Relaxed structures from a DFT study of the rock-salt TaC(001) / bcc W(110) junction

They can include metastable forms and reference structures, such as a clean host or a free molecule. Learned potentials proposed many of the starting structures, and made any amorphous part.

The stack (25 C, 25 Ta and 34 W atoms), relaxed in r2SCAN under constraints:
84
Lattice="4.4718 0 0 -2.2359 11.1231 0 0 0 34" pbc="T T F"
C 0 0 6.5
Ta 2.236 0 6.5
Ta 0 2.225 6.5
C 2.236 2.225 6.5
C 0 4.449 6.5
Ta 2.236 4.449 6.5
Ta 0 6.674 6.5
C 2.236 6.674 6.5
C 0 8.898 6.5
Ta 2.236 8.898 6.5
Ta 0 0 8.731
C 2.236 0 8.731
C 0 2.225 8.731
Ta 2.236 2.225 8.731
Ta 0 4.449 8.731
C 2.236 4.449 8.731
C 0 6.674 8.731
Ta 2.236 6.674 8.731
Ta 0 8.898 8.731
C 2.236 8.898 8.731
Ta 0 2.203 10.946
C 0 4.443 10.94
Ta 2.236 4.435 10.919
Ta 0 6.688 10.919
C 2.236 6.68 10.94
Ta 2.236 8.92 10.946
C 0 0 11.017
Ta 2.236 0 10.953
C 2.235 2.215 10.98
C 0 8.908 10.98
Ta 0 4.436 13.142
C 2.236 4.441 13.112
C 0 6.682 13.112
Ta 2.236 6.687 13.142
C 0 2.213 13.174
Ta 2.236 2.193 13.236
Ta 0 8.93 13.236
C 2.236 8.91 13.174
Ta 0 0 13.29
C 2.236 0 13.312
Ta 0 2.3 15.344
C 0 4.473 15.338
Ta 2.236 4.482 15.265
Ta 0 6.641 15.265
C 2.236 6.65 15.338
Ta 2.236 8.823 15.344
C 2.235 2.284 15.445
C 0 8.839 15.445
Ta 2.236 0 15.566
C 0 0 16.001
W -0.001 4.689 17.462
W 2.236 6.434 17.462
W 2.235 2.887 17.552
W 0.001 8.236 17.552
W 0 1.346 17.811
W 2.235 9.777 17.811
W 2.233 4.758 19.745
W 0.003 6.363 19.745
W 0.001 3.182 19.833
W 2.235 7.94 19.833
W 2.235 1.581 19.885
W 0.001 9.541 19.885
W 0 -0.001 20.001
W 0 4.775 22.039
W 2.236 6.346 22.039
W 2.236 -0.001 22.114
W 0 1.613 22.124
W 2.237 3.19 22.06
W -0.001 7.931 22.06
W 2.235 9.509 22.124
W 0 -0.001 24.322
W 2.236 1.588 24.322
W 0 3.177 24.322
W 2.236 4.766 24.322
W 0 6.355 24.322
W 2.236 7.944 24.322
W 0 9.533 24.322
W 2.236 -0.001 26.563
W 0 1.588 26.563
W 2.236 3.177 26.563
W 0 4.766 26.563
W 2.236 6.355 26.563
W 0 7.944 26.563
W 2.236 9.533 26.563

The stack (25 C, 25 Ta and 35 W atoms), relaxed in r2SCAN under constraints:
85
Lattice="4.4718 0 0 -2.2359 11.1231 0 0 0 34" pbc="T T F"
C 0 0 6.5
Ta 2.236 0 6.5
Ta 0 2.225 6.5
C 2.236 2.225 6.5
C 0 4.449 6.5
Ta 2.236 4.449 6.5
Ta 0 6.674 6.5
C 2.236 6.674 6.5
C 0 8.898 6.5
Ta 2.236 8.898 6.5
Ta 0 0 8.731
C 2.236 0 8.731
C 0 2.225 8.731
Ta 2.236 2.225 8.731
Ta 0 4.449 8.731
C 2.236 4.449 8.731
C 0 6.674 8.731
Ta 2.236 6.674 8.731
Ta 0 8.898 8.731
C 2.236 8.898 8.731
Ta 2.238 4.437 10.926
Ta 0.002 6.685 10.927
C 0.013 0 10.993
Ta 2.248 0 10.959
Ta 0.011 2.222 10.951
C 2.245 2.221 10.98
C 0 4.449 10.952
C 2.237 6.674 10.952
C 0.01 8.902 10.98
Ta 2.247 8.901 10.951
C 2.231 4.443 13.135
C -0.006 6.681 13.135
Ta 0.039 0 13.185
C 2.264 0 13.225
C 0.024 2.221 13.171
Ta 2.255 2.195 13.245
Ta -0.011 4.434 13.165
Ta 2.225 6.688 13.165
Ta 0.019 8.928 13.246
C 2.259 8.901 13.171
Ta 2.193 4.483 15.306
Ta -0.042 6.64 15.305
Ta 0.031 2.309 15.355
C -0.062 4.464 15.38
C 2.173 6.66 15.38
Ta 2.263 8.814 15.355
Ta 2.5 0 15.466
C 2.233 2.293 15.49
C -0.005 8.83 15.488
C 0.269 0.003 16.24
W -0.186 4.677 17.533
W 2.05 6.452 17.533
W 1.968 3.017 17.674
W -0.266 8.117 17.67
W 4.086 1.464 17.895
W 1.854 9.669 17.895
W 1.792 0.005 18.043
W 1.942 4.775 19.874
W -0.292 6.359 19.874
W -0.315 3.208 19.981
W 1.92 7.925 19.98
W 4.093 0.005 20.129
W 1.889 1.629 20.078
W -0.346 9.505 20.078
W 1.914 3.215 22.234
W -0.314 4.786 22.193
W 1.922 6.348 22.194
W -0.323 7.919 22.233
W 1.893 0.005 22.279
W 4.138 1.62 22.267
W 1.902 9.515 22.267
W 4.143 0.005 24.484
W 1.907 1.595 24.484
W -0.329 3.184 24.484
W 1.907 4.773 24.484
W -0.329 6.362 24.484
W 1.907 7.951 24.484
W -0.329 9.54 24.484
W 1.907 0.005 26.724
W 4.143 1.595 26.724
W 1.907 3.184 26.724
W -0.329 4.773 26.724
W 1.907 6.362 26.724
W -0.329 7.951 26.724
W 1.907 9.54 26.724

The stack (25 C, 25 Ta and 35 W atoms), relaxed in r2SCAN under constraints:
85
Lattice="4.4718 0 0 -2.2359 11.1231 0 0 0 34" pbc="T T F"
C 0 0 6.5
Ta 2.236 0 6.5
Ta 0 2.225 6.5
C 2.236 2.225 6.5
C 0 4.449 6.5
Ta 2.236 4.449 6.5
Ta 0 6.674 6.5
C 2.236 6.674 6.5
C 0 8.898 6.5
Ta 2.236 8.898 6.5
Ta 0 0 8.731
C 2.236 0 8.731
C 0 2.225 8.731
Ta 2.236 2.225 8.731
Ta 0 4.449 8.731
C 2.236 4.449 8.731
C 0 6.674 8.731
Ta 2.236 6.674 8.731
Ta 0 8.898 8.731
C 2.236 8.898 8.731
Ta 2.237 0.016 10.941
Ta 0 2.225 10.918
Ta 2.236 4.433 10.941
Ta 0 6.663 10.929
Ta 2.236 8.91 10.929
C 0.001 0.007 10.978
C 2.236 2.225 10.997
C 0 4.442 10.979
C 2.236 6.67 10.955
C 0 8.902 10.955
C 0 6.668 13.137
C 2.236 8.904 13.137
Ta 0.001 0.022 13.224
C 2.236 0.008 13.176
C 0 2.225 13.24
Ta 0 4.427 13.224
C 2.236 4.441 13.176
Ta 2.235 6.67 13.17
Ta 0 8.902 13.17
Ta 2.237 2.225 13.262
Ta -0.001 6.705 15.31
Ta 2.237 8.867 15.31
Ta 2.235 4.513 15.353
C 2.235 6.697 15.383
C 0 8.875 15.383
Ta 0.001 11.06 15.353
C -0.001 4.516 15.453
C 2.236 11.057 15.453
Ta 0.003 2.224 15.581
C 2.237 2.224 15.606
W 2.234 6.883 17.519
W -0.001 8.691 17.519
W -0.002 5.163 17.625
W 2.234 10.411 17.624
W 2.233 0.815 17.912
W 2.233 3.637 17.913
W -0.003 2.226 18.218
W -0.002 7.002 19.857
W 2.234 8.572 19.857
W 2.233 5.421 19.965
W -0.001 10.153 19.965
W -0.004 0.577 20.146
W -0.001 3.874 20.146
W 2.233 2.225 20.197
W 2.234 7.011 22.204
W -0.002 8.563 22.204
W 2.233 0.605 22.302
W -0.002 2.225 22.327
W 2.234 3.845 22.302
W -0.001 5.445 22.254
W 2.233 10.128 22.254
W -0.003 0.636 24.51
W 2.233 2.225 24.51
W -0.003 3.814 24.51
W 2.233 5.403 24.51
W -0.003 6.992 24.51
W 2.233 8.581 24.51
W -0.003 10.17 24.51
W 2.233 0.636 26.751
W -0.003 2.225 26.751
W 2.233 3.814 26.751
W -0.003 5.403 26.751
W 2.233 6.992 26.751
W -0.003 8.581 26.751
W 2.233 10.17 26.751

The stack (25 C, 25 Ta and 35 W atoms), relaxed in r2SCAN under constraints:
85
Lattice="4.4718 0 0 -2.2359 11.1231 0 0 0 34" pbc="T T F"
C 0 0 6.5
Ta 2.236 0 6.5
Ta 0 2.225 6.5
C 2.236 2.225 6.5
C 0 4.449 6.5
Ta 2.236 4.449 6.5
Ta 0 6.674 6.5
C 2.236 6.674 6.5
C 0 8.898 6.5
Ta 2.236 8.898 6.5
Ta 0 0 8.731
C 2.236 0 8.731
C 0 2.225 8.731
Ta 2.236 2.225 8.731
Ta 0 4.449 8.731
C 2.236 4.449 8.731
C 0 6.674 8.731
Ta 2.236 6.674 8.731
Ta 0 8.898 8.731
C 2.236 8.898 8.731
Ta 2.233 0.011 10.927
Ta 2.234 8.887 10.926
C 4.469 0 10.952
Ta 0.007 2.227 10.953
C 2.242 2.227 10.98
C 0.009 4.449 10.994
Ta 2.244 4.449 10.96
Ta 0.008 6.671 10.951
C 2.241 6.67 10.981
C -0.004 8.898 10.952
C 2.223 0.006 13.135
C 2.223 8.892 13.135
Ta 4.454 0.014 13.165
C 0.017 2.227 13.171
Ta 2.248 2.254 13.246
Ta 0.032 4.449 13.188
C 2.257 4.449 13.224
Ta 2.248 6.645 13.245
C 0.017 6.671 13.171
Ta -0.019 8.883 13.166
Ta 2.181 8.931 15.307
Ta -0.054 11.089 15.306
Ta 0.017 2.14 15.355
Ta 0.018 6.757 15.356
C -0.074 8.912 15.38
C 2.162 11.108 15.381
C 2.221 2.156 15.49
Ta 2.488 4.449 15.466
C 2.221 6.741 15.49
C 0.25 4.448 16.237
W -0.205 9.123 17.532
W 2.03 10.897 17.534
W 1.947 1.435 17.674
W 1.948 7.462 17.674
W -0.406 2.99 17.895
W -0.407 5.908 17.896
W 1.77 4.448 18.041
W 1.915 9.218 19.875
W -0.319 10.801 19.875
W 4.128 1.245 19.982
W -0.342 7.651 19.982
W 1.862 2.826 20.078
W -0.405 4.447 20.13
W 1.862 6.07 20.078
W 1.887 1.238 22.234
W 1.889 7.656 22.234
W -0.339 9.227 22.194
W 1.896 10.79 22.194
W -0.36 2.834 22.268
W 1.867 4.447 22.28
W -0.359 6.061 22.267
W 4.123 1.268 24.484
W 1.887 2.857 24.484
W -0.349 4.446 24.484
W 1.887 6.035 24.484
W -0.349 7.624 24.484
W 1.887 9.213 24.484
W -0.349 10.802 24.484
W 1.887 1.268 26.725
W -0.349 2.857 26.725
W 1.887 4.446 26.725
W -0.349 6.035 26.725
W 1.887 7.624 26.725
W -0.349 9.213 26.725
W 1.887 10.802 26.725

The stack (25 C, 25 Ta and 33 W atoms), relaxed in r2SCAN under constraints:
83
Lattice="4.4718 0 0 -2.2359 11.1231 0 0 0 34" pbc="T T F"
C 0 0 6.5
Ta 2.236 0 6.5
Ta 0 2.225 6.5
C 2.236 2.225 6.5
C 0 4.449 6.5
Ta 2.236 4.449 6.5
Ta 0 6.674 6.5
C 2.236 6.674 6.5
C 0 8.898 6.5
Ta 2.236 8.898 6.5
Ta 0 0 8.731
C 2.236 0 8.731
C 0 2.225 8.731
Ta 2.236 2.225 8.731
Ta 0 4.449 8.731
C 2.236 4.449 8.731
C 0 6.674 8.731
Ta 2.236 6.674 8.731
Ta 0 8.898 8.731
C 2.236 8.898 8.731
Ta 2.236 0.03 10.93
Ta 0 6.644 10.93
C 0 8.898 10.932
Ta 2.236 8.898 10.913
C 0 0.012 10.952
Ta 0 2.244 10.976
C 2.236 2.231 10.998
C 0 4.443 10.998
Ta 2.236 4.429 10.976
C 2.236 6.662 10.952
C 2.235 0.01 13.129
C 0 6.664 13.129
Ta 0 8.898 13.134
C 2.236 8.899 13.105
Ta -0.001 0.021 13.18
Ta 2.237 6.653 13.18
C 0 2.231 13.264
Ta 2.235 2.226 13.283
Ta 0 4.448 13.283
C 2.236 4.443 13.264
Ta 0 6.73 15.281
C 2.236 6.711 15.342
C 0 8.898 15.314
Ta 2.236 8.898 15.264
Ta -0.001 11.067 15.281
C 2.235 11.086 15.342
Ta -0.001 2.212 15.453
Ta 2.236 4.462 15.453
C 2.235 2.199 15.663
C 0.001 4.475 15.663
W 2.237 6.995 17.434
W 0 8.899 17.414
W 2.234 10.801 17.434
W 2.236 1.284 17.596
W -0.001 5.389 17.596
W 2.235 8.898 19.616
W 0 1.029 19.729
W 2.235 5.645 19.729
W -0.001 7.284 19.67
W 0 10.513 19.67
W 2.236 2.561 19.828
W -0.001 4.113 19.828
W 2.236 7.314 21.92
W -0.001 8.898 21.905
W 2.235 10.483 21.92
W 2.235 0.94 21.962
W -0.001 2.531 21.999
W 2.235 4.142 22
W 0 5.733 21.962
W 0 0.953 24.192
W 2.235 2.542 24.192
W 0 4.131 24.192
W 2.235 5.72 24.192
W 0 7.309 24.192
W 2.235 8.898 24.192
W 0 10.487 24.192
W 2.235 0.953 26.433
W 0 2.542 26.433
W 2.235 4.131 26.433
W 0 5.72 26.433
W 2.235 7.309 26.433
W 0 8.898 26.433
W 2.235 10.487 26.433

One of the parted halves (25 C and 25 Ta atoms), relaxed in r2SCAN with the first 20 atoms held:
50
Lattice="4.4718 0 0 -2.2359 11.1231 0 0 0 34" pbc="T T F"
C 0 0 6.5
Ta 2.236 0 6.5
Ta 0 2.225 6.5
C 2.236 2.225 6.5
C 0 4.449 6.5
Ta 2.236 4.449 6.5
Ta 0 6.674 6.5
C 2.236 6.674 6.5
C 0 8.898 6.5
Ta 2.236 8.898 6.5
Ta 0 0 8.731
C 2.236 0 8.731
C 0 2.225 8.731
Ta 2.236 2.225 8.731
Ta 0 4.449 8.731
C 2.236 4.449 8.731
C 0 6.674 8.731
Ta 2.236 6.674 8.731
Ta 0 8.898 8.731
C 2.236 8.898 8.731
C 0 0 10.953
Ta 2.236 0 10.987
Ta 0 2.225 10.987
C 2.236 2.225 10.953
C 0 4.45 10.953
Ta 2.236 4.45 10.987
Ta 0 6.674 10.987
C 2.236 6.674 10.953
C 0 8.899 10.953
Ta 2.236 8.899 10.987
Ta 0 0.001 13.177
C 2.236 0 13.201
C 0 2.225 13.2
Ta 2.236 2.225 13.177
Ta 0 4.449 13.177
C 2.236 4.45 13.2
C 0 6.674 13.2
Ta 2.236 6.674 13.177
Ta 0 8.899 13.177
C 2.236 8.899 13.2
Ta 2.236 0 15.29
Ta 0 2.225 15.29
Ta 2.236 4.45 15.29
Ta 0 6.674 15.29
Ta 2.236 8.899 15.29
C 0 0 15.489
C 2.236 2.225 15.489
C 0 4.45 15.489
C 2.236 6.674 15.489
C 0 8.899 15.489

One of the parted halves (35 W atoms), relaxed in r2SCAN with the first 14 atoms held:
35
Lattice="4.4718 0 0 -2.2359 11.1231 0 0 0 34" pbc="T T F"
W 0 -0.001 24.322
W 2.236 1.588 24.322
W 0 3.177 24.322
W 2.236 4.766 24.322
W 0 6.355 24.322
W 2.236 7.944 24.322
W 0 9.533 24.322
W 2.236 -0.001 26.563
W 0 1.588 26.563
W 2.236 3.177 26.563
W 0 4.766 26.563
W 2.236 6.355 26.563
W 0 7.944 26.563
W 2.236 9.533 26.563
W 2.237 0 17.675
W 0.001 1.59 17.675
W 2.237 3.179 17.675
W 0.001 4.767 17.675
W 2.237 6.356 17.675
W 0.002 7.946 17.675
W 2.237 9.535 17.675
W 0.001 0 19.834
W 2.237 1.589 19.834
W 0.001 3.178 19.834
W 2.237 4.767 19.834
W 0.001 6.356 19.834
W 2.237 7.945 19.834
W 0.001 9.534 19.834
W 2.236 -0.001 22.08
W 0.001 1.588 22.08
W 2.236 3.178 22.08
W 0 4.767 22.08
W 2.236 6.356 22.08
W 0 7.945 22.08
W 2.236 9.534 22.08
